Relaxed structures: Im-3m Cr(110) on Pm-3m VTc(110)

3 cells of Cr(110) on 3 of VTc(110), with [1-11] along [1-11]; the film is strained by +1.8% and +1.8% in the plane and −1.9% along its normal. The learned potential PET-MAD placed the film on the substrate, for up to three pairs of terminations. DFT then relaxed up to 6 Å on each side of the interface, with the rest of the substrate held and the rest of the film rigid, and the same atoms of each slab alone.

The interface (Cr36Tc18V18), relaxed in r2SCAN+rVV10:
72
Lattice="3.0031 4.247 0 -6.0062 4.247 0 0 0 35.84" pbc="T T F"
V -2.996 2.121 6.503
V 0.007 2.121 6.503
Tc -4.497 4.243 6.53
Tc -1.494 4.243 6.53
Tc 1.51 4.243 6.53
V -2.996 6.368 6.503
V -6.004 4.245 8.532
V -3.001 4.245 8.532
V 0.003 4.245 8.532
Tc -1.501 2.121 8.555
Tc -4.504 6.368 8.555
Tc -1.501 6.368 8.555
Tc -4.504 4.246 10.646
Tc -1.501 4.246 10.646
Tc 1.502 4.246 10.646
V -0.001 2.123 10.653
V -3.004 6.37 10.653
V -0.001 6.37 10.653
V 0.002 0.002 12.751
Tc -1.501 2.123 12.752
Tc 1.504 2.127 12.758
V -3.003 4.244 12.751
V 0 4.247 12.755
Tc -1.502 6.366 12.759
V 0.011 2.125 14.849
V -0.007 6.371 14.849
Tc -4.503 4.246 14.863
Tc -1.506 4.239 14.86
Tc 1.511 4.255 14.859
V -3.001 6.37 14.857
V 0.039 0.071 16.942
V 0.003 4.245 16.918
Tc -1.496 2.122 16.952
Tc 1.524 2.17 16.967
V -3.034 4.177 16.953
Tc -1.518 6.323 16.977
Cr -0.181 1.825 19.16
Cr -2.781 2.469 19.168
Cr 1.317 3.968 19.16
Cr -1.274 4.574 19.17
Cr -3.724 5.33 19.175
Cr -2.232 7.454 19.177
Cr -0.726 3.201 21.22
Cr -3.24 3.907 21.228
Cr -5.725 4.633 21.226
Cr 0.772 5.337 21.22
Cr -1.736 6.032 21.228
Cr -4.224 6.754 21.225
Cr -0.225 1.795 23.288
Cr -2.732 2.496 23.289
Cr 1.277 3.92 23.287
Cr -1.23 4.619 23.288
Cr -3.731 5.331 23.295
Cr -2.23 7.455 23.295
Cr -0.728 3.208 25.363
Cr -3.23 3.916 25.363
Cr -5.733 4.623 25.363
Cr 0.774 5.331 25.363
Cr -1.728 6.039 25.363
Cr -4.231 6.747 25.363
Cr -0.227 1.792 27.409
Cr -2.729 2.5 27.409
Cr 1.275 3.916 27.409
Cr -1.228 4.623 27.409
Cr -3.731 5.331 27.409
Cr -2.229 7.455 27.409
Cr -0.728 3.208 29.455
Cr -3.23 3.916 29.455
Cr -5.733 4.623 29.455
Cr 0.774 5.331 29.455
Cr -1.728 6.039 29.455
Cr -4.231 6.747 29.455

The strained slab of Im-3m Cr(110) alone (Cr36), relaxed in r2SCAN+rVV10:
36
Lattice="3.0031 4.247 0 -6.0062 4.247 0 0 0 24" pbc="T T F"
Cr -0.228 1.793 6.854
Cr -2.731 2.501 6.854
Cr 1.273 3.917 6.854
Cr -1.229 4.625 6.854
Cr -3.732 5.332 6.854
Cr -2.23 7.456 6.854
Cr -0.729 3.209 8.909
Cr -3.231 3.917 8.909
Cr -5.734 4.625 8.909
Cr 0.773 5.332 8.909
Cr -1.73 6.04 8.909
Cr -4.232 6.748 8.909
Cr -0.228 1.793 10.964
Cr -2.731 2.501 10.964
Cr 1.273 3.917 10.964
Cr -1.229 4.625 10.964
Cr -3.732 5.332 10.964
Cr -2.23 7.456 10.964
Cr -0.729 3.209 13.023
Cr -3.231 3.917 13.023
Cr -5.734 4.625 13.023
Cr 0.773 5.332 13.023
Cr -1.73 6.04 13.023
Cr -4.232 6.748 13.023
Cr -0.228 1.793 15.069
Cr -2.731 2.501 15.069
Cr 1.273 3.917 15.069
Cr -1.229 4.625 15.069
Cr -3.732 5.332 15.069
Cr -2.23 7.456 15.069
Cr -0.729 3.209 17.114
Cr -3.231 3.917 17.114
Cr -5.734 4.625 17.114
Cr 0.773 5.332 17.114
Cr -1.73 6.04 17.114
Cr -4.232 6.748 17.114
